Relaxed structures from a DFT study of a Ge dangling bond (backed by three O) near the interface of GeO2 on Ge(001)

They can include metastable forms and reference structures, such as a clean host or a free molecule. Learned potentials proposed many of the starting structures, and made any amorphous part.

A reaction's end (FGe124H7O63), relaxed in r2SCAN:
195
Lattice="11.3532 0 0 0 11.3532 0 0.4811 -0.3806 28.5721" pbc="T T T"
O 5.076 4.758 0.138
H 4.3 9.326 0.07
O 5.806 0.538 0.556
O 3.172 2.829 0.843
O 8.609 8.256 0.778
H 11.167 5.465 1.057
Ge 7.183 1.385 1.318
Ge 2.038 7.449 1.292
Ge 9.817 9.461 1.343
Ge 1.957 1.667 1.444
Ge 4.295 4.019 1.544
Ge 3.852 9.192 1.505
Ge 10.194 4.399 1.559
Ge 7.461 7.149 1.643
Ge 8.622 11.211 2.624
Ge 2.958 5.647 2.749
Ge 0.203 8.373 2.704
Ge 3.028 11.19 2.718
Ge 0.182 2.773 2.77
Ge 5.898 2.766 2.872
Ge 5.744 8.383 2.854
Ge 8.73 5.622 3.034
Ge 10.075 1.273 4.091
Ge 4.469 1.246 4.187
Ge 1.566 4.209 4.204
Ge 1.523 9.878 4.172
Ge 7.207 9.881 4.163
Ge 7.261 4.171 4.32
Ge 4.412 6.922 4.276
Ge 10.211 7.039 4.303
Ge 3.019 2.731 5.554
Ge 8.713 2.696 5.607
Ge 2.973 8.425 5.591
Ge 8.679 8.473 5.582
Ge 0.109 11.261 5.6
Ge 0.207 5.578 5.705
Ge 5.816 5.55 5.716
Ge 5.861 11.253 5.667
Ge 1.567 1.335 6.981
Ge 10.107 4.133 7.046
Ge 7.274 7.032 7.017
Ge 4.411 9.82 7.03
Ge 7.287 1.317 7.064
Ge 4.399 4.11 7.077
Ge 1.612 7.009 7.084
Ge 10.067 9.856 7.059
Ge 2.982 -0.09 8.402
Ge 8.673 5.585 8.416
Ge 8.676 -0.092 8.506
Ge 0.181 2.729 8.457
Ge 5.851 2.718 8.472
Ge 3.012 5.568 8.495
Ge 0.148 8.417 8.456
Ge 5.844 8.416 8.456
Ge 7.266 4.183 9.848
Ge 1.593 9.839 9.84
Ge 4.396 1.301 9.853
Ge 10.125 1.322 9.899
Ge 1.579 4.141 9.902
Ge 4.452 6.989 9.895
Ge 10.077 6.982 9.867
Ge 7.24 9.833 9.904
Ge 0.199 -0.125 11.285
Ge 5.774 -0.113 11.291
Ge 3.019 2.719 11.309
Ge 8.702 2.795 11.258
Ge 5.852 5.551 11.307
Ge 11.494 5.568 11.288
Ge 3.019 8.44 11.269
Ge 8.664 8.394 11.303
Ge 7.196 1.401 12.581
Ge 1.588 7.007 12.644
Ge 1.629 1.257 12.725
Ge 4.421 4.152 12.745
Ge 7.239 6.973 12.734
Ge 10.13 9.809 12.685
Ge 10.103 4.165 12.752
Ge 4.383 9.836 12.778
Ge 8.625 -0.032 13.881
Ge 11.573 2.688 14.085
Ge 2.966 5.602 14.092
Ge 11.58 8.382 14.129
Ge 5.843 2.722 14.158
Ge 8.681 5.606 14.172
Ge 5.783 8.369 14.154
Ge 2.992 -0.117 14.284
Ge 7.316 9.866 15.311
Ge 10.068 1.243 15.362
Ge 1.627 4.118 15.501
Ge 7.257 4.168 15.571
Ge 4.275 7.015 15.626
Ge 10.182 6.965 15.578
Ge 4.516 1.263 15.673
Ge 1.556 9.767 15.726
Ge 9.165 8.951 16.572
Ge 10.895 10.766 16.719
Ge 8.945 2.873 16.767
Ge 3.326 3.037 16.938
Ge 11.351 5.259 16.904
Ge 5.641 5.457 16.897
Ge 6.025 11.117 16.908
O 10.089 4.09 17.312
Ge 2.942 8.384 17.285
O 4.495 4.248 17.535
H 6.905 0.603 17.832
O 6.38 6.426 18.201
O 8.389 8.838 18.178
O 10.845 0.165 18.341
O 8.474 2.133 18.313
H 0.577 5.602 18.256
O 2.496 2.501 18.413
Ge 4.694 9.707 18.386
O 2.09 7.399 18.575
O 3.945 11.072 19.239
O 10.665 7.495 19.317
O 6.774 3.894 19.553
O 5.49 8.73 19.649
Ge 9.197 8.416 19.665
O 1.128 9.707 19.677
Ge 8.275 2.996 19.809
Ge 6.363 7.22 19.765
Ge 0.951 7.971 19.793
Ge 11.116 10.786 19.895
Ge 2.632 2.972 20.09
O 9.676 3.964 20.172
O 3.879 4.176 20.288
O 7.964 7.491 20.464
O 9.736 9.866 20.496
O 1.163 3.77 20.567
Ge 5.542 4.39 20.717
Ge 3.989 0.211 20.902
O 11.586 0.723 20.938
O 5.694 6.115 20.969
O 2.919 1.568 21.082
O 8.065 1.869 21.125
O 5.63 0.65 21.314
Ge 10.962 3.851 21.348
O 1.212 7.534 21.466
O 3.503 10.221 21.894
Ge 6.6 1.875 22.083
O 5.91 3.485 22.17
O 10.851 5.37 22.161
O 5.681 8.391 22.525
Ge 11.311 1.049 22.634
O 10.652 2.66 22.587
Ge 0.391 6.708 22.789
O 10.243 -0.229 23.137
Ge 4.434 9.476 23.165
O 3.387 2.931 23.568
O 10.402 7.557 23.598
O 1.348 1.002 23.684
O 7.03 1.484 23.709
O 7.69 6.37 23.653
Ge 6.094 7.116 23.684
O 4.64 6.093 23.861
O 1.674 6.261 23.895
H 3.911 3.641 23.959
O 3.23 8.604 24.084
O 5.06 10.793 24.134
Ge 3.189 6.91 24.516
O 7.933 10.274 24.519
Ge 6.601 0.07 24.62
Ge 2.115 2.301 24.578
Ge 9.201 6.697 24.589
Ge 9.578 10.839 24.71
O 0.964 3.576 24.857
O 10.04 5.257 25.116
O 5.968 8.156 25.106
F 9.559 1.014 25.487
O 10.417 9.691 25.662
O 2.857 1.629 26.013
Ge 11.251 4.34 25.993
O 8.65 7.594 26.004
O 3.168 6.638 26.247
O 6.466 0.621 26.268
O 1.655 10.376 26.343
Ge 6.992 7.943 26.486
O 0.625 7.767 26.761
O 10.448 3.064 26.875
Ge 11.627 9.462 26.881
Ge 2.655 0.255 27.053
O 0.89 5.141 27.207
O 6.303 6.553 27.27
Ge 1.816 6.633 27.397
O 6.748 9.363 27.471
O 4.167 10.822 27.453
Ge 5.913 10.919 27.535
H 8.931 -0.14 27.588
O 8.187 4.463 27.631
H 8.749 10.493 27.604
Ge 9.372 3.306 28.237
Ge 6.954 5.423 28.441
O 1.772 0.714 28.489
O 11.101 9.815 28.509
O 8.526 1.793 28.563

A reaction's end (FGe124H5O63), relaxed in r2SCAN:
193
Lattice="11.3532 0 0 0 11.3532 0 0.4811 -0.3806 28.5721" pbc="T T T"
O 5.012 4.813 0.121
H 4.343 9.307 0.076
O 5.784 0.569 0.57
O 3.156 2.825 0.833
O 8.574 8.233 0.793
H 11.139 5.427 1.02
Ge 7.2 1.369 1.313
Ge 2.045 7.446 1.301
Ge 9.752 9.482 1.313
Ge 1.966 1.651 1.461
Ge 4.277 4.023 1.526
Ge 10.173 4.365 1.545
Ge 3.868 9.183 1.506
Ge 7.45 7.114 1.665
Ge 0.194 8.405 2.655
Ge 3.052 11.186 2.728
Ge 8.595 11.194 2.655
Ge 0.175 2.758 2.767
Ge 5.912 2.784 2.841
Ge 2.947 5.637 2.758
Ge 5.738 8.359 2.868
Ge 8.742 5.604 3.04
Ge 10.068 1.265 4.094
Ge 4.49 1.259 4.177
Ge 1.552 4.201 4.203
Ge 1.519 9.88 4.159
Ge 7.189 9.863 4.182
Ge 7.259 4.17 4.322
Ge 4.399 6.909 4.286
Ge 10.218 7.056 4.274
Ge 3.021 2.73 5.546
Ge 8.707 2.691 5.608
Ge 2.96 8.423 5.588
Ge 8.68 8.464 5.58
Ge 0.109 11.258 5.598
Ge 5.814 5.546 5.721
Ge 0.201 5.589 5.692
Ge 5.855 11.256 5.672
Ge 1.568 1.335 6.976
Ge 10.102 4.141 7.036
Ge 7.273 7.029 7.018
Ge 4.4 9.822 7.026
Ge 7.287 1.312 7.068
Ge 4.397 4.105 7.078
Ge 1.607 7.007 7.084
Ge 10.068 9.851 7.057
Ge 2.977 -0.09 8.403
Ge 0.18 2.735 8.447
Ge 8.671 5.583 8.417
Ge 5.841 8.419 8.449
Ge 8.679 -0.096 8.505
Ge 5.849 2.714 8.473
Ge 3.01 5.567 8.493
Ge 0.146 8.414 8.457
Ge 7.264 4.18 9.847
Ge 1.59 9.838 9.84
Ge 4.393 1.299 9.854
Ge 10.127 1.325 9.892
Ge 1.577 4.141 9.9
Ge 4.451 6.99 9.89
Ge 10.074 6.98 9.867
Ge 7.238 9.833 9.902
Ge 0.198 -0.123 11.281
Ge 5.773 -0.114 11.29
Ge 3.018 2.719 11.308
Ge 8.702 2.793 11.254
Ge 5.851 5.552 11.303
Ge 11.493 5.568 11.287
Ge 3.019 8.44 11.267
Ge 8.662 8.395 11.302
Ge 7.198 1.4 12.579
Ge 1.587 7.009 12.642
Ge 1.628 1.257 12.724
Ge 4.422 4.154 12.742
Ge 10.102 4.164 12.75
Ge 7.237 6.973 12.732
Ge 10.129 9.812 12.683
Ge 4.383 9.835 12.777
Ge 8.625 -0.032 13.883
Ge 11.571 2.687 14.085
Ge 2.966 5.604 14.089
Ge 11.583 8.386 14.128
Ge 5.848 2.725 14.153
Ge 8.68 5.606 14.167
Ge 5.782 8.369 14.154
Ge 2.993 -0.116 14.283
Ge 7.318 9.863 15.312
Ge 10.066 1.244 15.366
Ge 1.629 4.118 15.495
Ge 7.26 4.171 15.571
Ge 4.273 7.017 15.624
Ge 10.184 6.965 15.57
Ge 4.521 1.264 15.665
Ge 1.558 9.77 15.73
Ge 9.168 8.947 16.573
Ge 10.892 10.765 16.721
Ge 8.949 2.879 16.773
Ge 3.333 3.037 16.927
Ge 11.357 5.262 16.896
Ge 5.641 5.46 16.893
Ge 6.031 11.123 16.903
O 10.101 4.09 17.317
Ge 2.949 8.389 17.288
O 4.495 4.25 17.534
H 6.913 0.613 17.821
H 0.587 5.619 18.242
O 6.375 6.442 18.19
O 8.401 8.829 18.182
O 10.822 0.162 18.345
O 8.47 2.15 18.323
O 2.506 2.488 18.399
Ge 4.704 9.716 18.387
O 2.1 7.412 18.587
O 3.954 11.087 19.231
O 10.677 7.488 19.336
O 6.759 3.91 19.555
Ge 9.201 8.402 19.672
O 5.505 8.746 19.653
O 1.121 9.72 19.678
Ge 8.264 3.019 19.814
Ge 6.36 7.224 19.76
Ge 0.961 7.984 19.803
Ge 11.099 10.787 19.898
Ge 2.621 2.97 20.073
O 9.655 4.002 20.175
O 3.862 4.175 20.291
O 1.144 3.773 20.515
O 7.964 7.474 20.462
O 9.732 9.853 20.508
Ge 5.525 4.405 20.718
Ge 3.986 0.227 20.893
O 11.555 0.727 20.943
O 5.659 6.131 20.953
O 2.893 1.568 21.073
O 8.059 1.9 21.137
O 5.622 0.683 21.308
Ge 10.961 3.878 21.327
O 1.234 7.56 21.479
O 3.513 10.225 21.874
Ge 6.592 1.899 22.092
O 10.878 5.394 22.145
O 5.894 3.507 22.176
Ge 11.268 1.072 22.632
O 10.666 2.703 22.581
O 5.695 8.409 22.575
Ge 0.406 6.727 22.793
O 10.12 -0.129 23.133
Ge 4.433 9.503 23.163
O 3.396 2.831 23.612
O 10.409 7.563 23.595
O 1.286 0.969 23.705
O 7.028 1.5 23.715
O 7.689 6.398 23.711
Ge 6.103 7.164 23.769
O 4.646 6.143 23.944
O 1.677 6.288 23.919
H 3.895 3.564 23.993
O 3.222 8.647 24.084
O 5.041 10.832 24.126
Ge 3.179 6.964 24.549
O 7.901 10.28 24.545
Ge 6.582 0.094 24.631
Ge 2.088 2.245 24.604
Ge 9.223 6.714 24.609
Ge 9.542 10.855 24.723
O 0.982 3.565 24.865
O 10.059 5.269 25.13
O 6.001 8.214 25.183
O 10.495 9.696 25.545
F 9.507 0.958 25.623
O 2.788 1.548 26.046
Ge 11.268 4.338 25.999
O 8.711 7.632 26.024
O 6.446 0.651 26.276
O 3.114 6.773 26.287
Ge 7.067 7.997 26.536
O 1.678 10.227 26.457
O 10.454 3.061 26.866
Ge 11.534 9.459 26.912
O 0.472 7.746 26.973
Ge 2.653 0.168 27.087
O 0.932 5.126 27.197
O 6.373 6.594 27.298
Ge 1.778 6.654 27.443
O 4.196 10.772 27.439
O 6.9 9.445 27.5
Ge 5.937 10.931 27.546
O 8.126 4.362 27.652
Ge 9.358 3.233 28.223
O 10.776 9.945 28.413
O 1.785 0.625 28.534
O 8.599 1.666 28.531
Ge 6.95 5.403 28.451

A reaction's end (FGe124H7O63), relaxed in HSE06:
195
Lattice="11.3532 0 0 0 11.3532 0 0.4811 -0.3806 28.5721" pbc="T T T"
O 8.157 2.065 -0.003
H 4.347 9.295 0.081
O 5.037 4.83 0.154
O 5.833 0.558 0.551
O 8.594 8.247 0.829
O 3.172 2.847 0.865
H 11.171 5.448 1.038
Ge 7.215 1.357 1.325
Ge 2.035 7.443 1.301
Ge 9.776 9.49 1.335
Ge 1.993 1.65 1.442
Ge 4.294 4.037 1.546
Ge 3.868 9.175 1.51
Ge 10.212 4.386 1.577
Ge 7.464 7.13 1.674
Ge 0.202 8.403 2.673
Ge 3.058 11.183 2.724
Ge 8.611 11.194 2.672
Ge 0.2 2.742 2.767
Ge 5.922 2.778 2.846
Ge 2.951 5.646 2.763
Ge 5.741 8.362 2.878
Ge 8.744 5.611 3.052
Ge 10.078 1.269 4.102
Ge 4.494 1.255 4.177
Ge 1.562 4.201 4.204
Ge 1.528 9.882 4.163
Ge 7.193 9.866 4.189
Ge 7.266 4.165 4.328
Ge 4.402 6.913 4.293
Ge 10.227 7.058 4.286
Ge 3.029 2.729 5.545
Ge 8.719 2.692 5.614
Ge 2.967 8.428 5.592
Ge 8.684 8.465 5.584
Ge 0.117 11.258 5.602
Ge 5.818 5.544 5.721
Ge 0.209 5.585 5.695
Ge 5.859 11.257 5.677
Ge 1.576 1.336 6.975
Ge 10.11 4.141 7.041
Ge 7.278 7.027 7.016
Ge 4.406 9.822 7.03
Ge 7.294 1.312 7.069
Ge 4.402 4.102 7.078
Ge 1.614 7.007 7.083
Ge 10.073 9.851 7.058
Ge 2.982 -0.089 8.402
Ge 0.188 2.733 8.447
Ge 8.676 5.584 8.416
Ge 5.848 8.417 8.447
Ge 8.684 -0.097 8.505
Ge 5.854 2.713 8.472
Ge 3.016 5.565 8.49
Ge 0.15 8.412 8.455
Ge 7.269 4.18 9.843
Ge 1.594 9.837 9.835
Ge 4.398 1.298 9.852
Ge 10.133 1.323 9.888
Ge 1.583 4.141 9.899
Ge 4.456 6.988 9.885
Ge 10.077 6.981 9.867
Ge 7.243 9.831 9.9
Ge 8.708 2.792 11.247
Ge 0.202 -0.126 11.277
Ge 5.777 -0.117 11.286
Ge 3.022 2.718 11.306
Ge 5.853 5.55 11.297
Ge 11.497 5.567 11.282
Ge 3.024 8.439 11.258
Ge 8.666 8.395 11.301
Ge 7.205 1.396 12.57
Ge 1.593 7.01 12.632
Ge 1.631 1.254 12.717
Ge 4.426 4.153 12.736
Ge 10.106 4.161 12.742
Ge 7.237 6.973 12.724
Ge 10.134 9.812 12.682
Ge 4.384 9.833 12.77
Ge 8.631 -0.032 13.88
Ge 5.853 2.718 14.139
Ge 11.573 2.683 14.076
Ge 2.967 5.604 14.078
Ge 0.237 8.387 14.118
Ge 5.783 8.366 14.146
Ge 8.681 5.603 14.152
Ge 2.993 -0.12 14.273
Ge 7.32 9.862 15.301
Ge 10.067 1.248 15.366
Ge 1.629 4.116 15.482
Ge 10.187 6.964 15.547
Ge 4.523 1.26 15.647
Ge 7.262 4.165 15.552
Ge 4.273 7.016 15.614
Ge 1.557 9.771 15.722
Ge 9.175 8.944 16.554
Ge 10.892 10.766 16.719
Ge 8.949 2.885 16.771
Ge 3.333 3.03 16.904
Ge 11.354 5.264 16.877
Ge 5.642 5.449 16.869
Ge 6.031 11.121 16.892
O 10.095 4.101 17.294
Ge 2.949 8.392 17.274
O 4.498 4.239 17.491
H 6.915 0.616 17.804
H 0.595 5.641 18.213
O 6.392 6.406 18.164
O 8.424 8.809 18.161
O 10.817 0.131 18.35
O 8.461 2.153 18.309
O 2.519 2.474 18.372
Ge 4.709 9.706 18.37
O 2.091 7.436 18.571
O 3.968 11.06 19.231
O 10.683 7.491 19.337
O 6.762 3.889 19.56
O 5.515 8.709 19.6
Ge 6.364 7.192 19.726
Ge 9.199 8.384 19.658
O 1.099 9.721 19.702
Ge 8.257 2.995 19.813
Ge 0.961 7.988 19.799
Ge 11.073 10.776 19.913
Ge 2.618 2.947 20.045
O 9.653 3.957 20.178
O 3.87 4.132 20.265
O 7.961 7.447 20.424
O 1.136 3.738 20.47
O 9.71 9.832 20.499
Ge 5.521 4.383 20.705
Ge 3.979 0.206 20.887
O 5.646 6.108 20.907
O 11.491 0.7 20.977
O 2.888 1.545 21.035
O 8.038 1.879 21.131
O 5.599 0.682 21.314
Ge 10.973 3.86 21.309
O 1.236 7.55 21.466
O 3.516 10.198 21.856
Ge 6.58 1.884 22.092
O 10.901 5.388 22.096
O 5.9 3.495 22.16
O 10.711 2.717 22.589
O 5.667 8.367 22.576
Ge 11.285 1.077 22.668
Ge 0.415 6.71 22.77
Ge 4.411 9.466 23.15
O 10.141 -0.029 23.313
O 1.4 1.005 23.594
O 3.396 2.935 23.644
O 10.428 7.526 23.597
O 6.978 1.477 23.718
O 7.685 6.393 23.705
Ge 6.096 7.145 23.773
O 1.679 6.252 23.891
O 4.649 6.123 23.975
H 3.951 3.581 24.088
O 3.212 8.601 24.072
O 5.028 10.783 24.11
Ge 3.166 6.927 24.545
O 7.913 10.279 24.518
Ge 6.569 0.037 24.603
Ge 2.139 2.215 24.606
Ge 9.219 6.707 24.589
Ge 9.484 -0.325 24.904
O 0.983 3.481 24.95
O 10.038 5.239 25.109
O 6.011 8.195 25.177
O 10.429 9.769 25.632
H 9.18 0.909 25.715
O 2.927 1.453 25.963
Ge 11.262 4.356 25.974
O 8.709 7.592 26.015
O 6.448 0.607 26.25
F 11.503 0.989 26.286
O 3.054 6.728 26.278
Ge 7.079 7.992 26.523
O 1.762 10.107 26.545
H 11.04 1.801 26.586
O 10.392 3.062 26.846
Ge 11.531 9.486 26.923
O 11.786 7.761 26.989
Ge 2.667 0.139 27.065
O 0.853 5.144 27.211
O 6.388 6.597 27.297
Ge 1.729 6.669 27.441
O 6.899 9.429 27.49
O 4.213 10.778 27.491
Ge 5.946 10.918 27.54
O 8.136 4.372 27.691
Ge 9.353 3.265 28.286
O 1.83 0.679 28.499
Ge 6.954 5.428 28.462
O 10.838 9.951 28.465

A reaction's end (FGe124H7O63), relaxed in HSE06:
195
Lattice="11.3532 0 0 0 11.3532 0 0.4811 -0.3806 28.5721" pbc="T T T"
O 8.144 2.043 0.01
H 4.325 9.33 0.093
O 5.008 4.845 0.17
O 5.804 0.555 0.56
O 8.582 8.242 0.825
O 3.157 2.83 0.87
H 11.158 5.432 1.039
Ge 7.199 1.354 1.328
Ge 2.047 7.436 1.31
Ge 9.762 9.485 1.332
Ge 1.971 1.652 1.478
Ge 3.863 9.183 1.526
Ge 4.276 4.027 1.552
Ge 10.184 4.373 1.56
Ge 7.457 7.118 1.674
Ge 0.198 8.399 2.665
Ge 3.048 11.185 2.749
Ge 8.597 11.191 2.672
Ge 0.176 2.756 2.778
Ge 2.944 5.637 2.777
Ge 5.91 2.774 2.851
Ge 5.74 8.356 2.879
Ge 8.743 5.604 3.051
Ge 10.069 1.264 4.104
Ge 4.489 1.256 4.191
Ge 1.55 4.198 4.216
Ge 1.517 9.874 4.17
Ge 7.188 9.86 4.194
Ge 7.259 4.165 4.328
Ge 4.399 6.91 4.297
Ge 10.22 7.056 4.284
Ge 3.021 2.729 5.554
Ge 8.709 2.689 5.614
Ge 2.96 8.422 5.595
Ge 8.68 8.462 5.587
Ge 0.107 11.254 5.606
Ge 5.815 5.542 5.725
Ge 0.201 5.587 5.701
Ge 5.856 11.254 5.682
Ge 1.568 1.332 6.978
Ge 10.102 4.138 7.042
Ge 7.274 7.025 7.019
Ge 4.4 9.819 7.032
Ge 7.289 1.311 7.074
Ge 4.397 4.103 7.082
Ge 1.609 7.005 7.089
Ge 10.066 9.848 7.063
Ge 2.976 -0.091 8.405
Ge 0.181 2.731 8.447
Ge 8.671 5.582 8.419
Ge 5.843 8.415 8.449
Ge 8.679 -0.098 8.509
Ge 5.849 2.712 8.475
Ge 3.011 5.563 8.495
Ge 0.145 8.411 8.459
Ge 7.264 4.179 9.846
Ge 1.589 9.836 9.838
Ge 4.393 1.297 9.853
Ge 10.128 1.322 9.891
Ge 1.578 4.138 9.9
Ge 4.452 6.987 9.888
Ge 10.073 6.979 9.868
Ge 7.238 9.829 9.902
Ge 8.704 2.792 11.249
Ge 0.198 -0.126 11.279
Ge 5.773 -0.118 11.286
Ge 3.017 2.717 11.307
Ge 5.849 5.55 11.3
Ge 11.493 5.565 11.283
Ge 3.021 8.438 11.26
Ge 8.662 8.394 11.302
Ge 7.199 1.397 12.569
Ge 1.591 7.007 12.632
Ge 1.628 1.253 12.719
Ge 4.421 4.152 12.737
Ge 10.104 4.161 12.743
Ge 7.235 6.972 12.725
Ge 10.13 9.81 12.682
Ge 4.381 9.833 12.77
Ge 8.625 -0.031 13.878
Ge 5.848 2.719 14.139
Ge 11.572 2.685 14.077
Ge 2.965 5.604 14.082
Ge 5.781 8.367 14.145
Ge 11.587 8.384 14.115
Ge 8.679 5.603 14.153
Ge 2.992 -0.121 14.273
Ge 7.314 9.865 15.302
Ge 10.064 1.249 15.359
Ge 1.627 4.116 15.485
Ge 10.184 6.965 15.548
Ge 4.519 1.262 15.648
Ge 7.258 4.166 15.551
Ge 4.275 7.018 15.614
Ge 1.557 9.765 15.716
Ge 9.174 8.949 16.547
Ge 10.896 10.766 16.704
Ge 8.945 2.884 16.765
Ge 3.334 3.032 16.908
Ge 11.35 5.263 16.877
Ge 5.643 5.453 16.872
Ge 6.025 11.123 16.895
O 10.089 4.103 17.289
Ge 2.948 8.387 17.274
O 4.5 4.241 17.492
H 6.91 0.617 17.808
H 0.588 5.628 18.218
O 6.389 6.413 18.17
O 8.423 8.817 18.156
O 10.842 0.138 18.334
O 8.462 2.161 18.31
O 2.53 2.476 18.383
Ge 4.7 9.712 18.377
O 2.096 7.406 18.559
O 3.965 11.066 19.247
O 10.679 7.478 19.322
O 6.767 3.906 19.565
Ge 9.207 8.391 19.647
O 5.512 8.718 19.605
Ge 6.368 7.206 19.728
O 1.119 9.69 19.662
Ge 8.265 3.015 19.807
Ge 0.961 7.961 19.781
Ge 11.113 10.765 19.885
Ge 2.632 2.961 20.052
O 9.661 3.979 20.174
O 3.873 4.16 20.265
O 7.966 7.467 20.425
O 1.144 3.74 20.481
O 9.741 9.838 20.477
Ge 5.525 4.401 20.709
Ge 3.998 0.222 20.899
O 11.592 0.676 20.946
O 5.661 6.125 20.919
O 2.922 1.573 21.057
O 8.052 1.899 21.127
O 5.626 0.683 21.316
Ge 10.975 3.855 21.31
O 1.22 7.533 21.453
O 3.531 10.233 21.892
Ge 6.595 1.9 22.086
O 10.914 5.355 22.147
O 5.893 3.5 22.159
O 10.687 2.666 22.544
Ge 11.306 1.048 22.623
O 5.697 8.404 22.581
Ge 0.415 6.707 22.779
O 10.183 -0.16 23.149
Ge 4.445 9.499 23.173
O 10.416 7.523 23.588
O 1.319 0.986 23.695
O 7.011 1.51 23.714
O 3.398 2.868 23.651
O 7.692 6.394 23.704
Ge 6.111 7.16 23.763
O 4.657 6.151 23.945
O 1.694 6.296 23.895
H 4.012 3.441 24.119
O 3.245 8.638 24.096
O 5.074 10.815 24.129
Ge 3.187 6.955 24.544
O 7.928 10.307 24.53
Ge 6.601 0.098 24.627
Ge 2.096 2.251 24.62
Ge 9.223 6.692 24.601
Ge 9.572 10.852 24.725
O 0.963 3.539 24.89
O 10.051 5.256 25.146
O 6.022 8.199 25.176
F 9.545 0.965 25.599
O 10.48 9.695 25.592
H 5.663 3.436 25.677
H 5.379 4.127 25.684
Ge 11.257 4.327 26.011
O 8.707 7.613 26.007
O 2.788 1.556 26.062
O 6.458 0.636 26.274
O 3.105 6.747 26.276
Ge 7.075 7.984 26.532
O 1.665 10.264 26.461
O 10.446 3.069 26.895
Ge 11.547 9.469 26.934
O 0.512 7.77 27.009
Ge 2.663 0.176 27.097
O 0.913 5.138 27.195
O 6.393 6.588 27.303
Ge 1.787 6.642 27.446
O 4.206 10.78 27.429
O 6.888 9.432 27.485
Ge 5.944 10.922 27.543
O 8.11 4.336 27.702
Ge 9.361 3.228 28.252
O 10.805 9.94 28.442
O 1.813 0.623 28.55
Ge 6.951 5.406 28.467
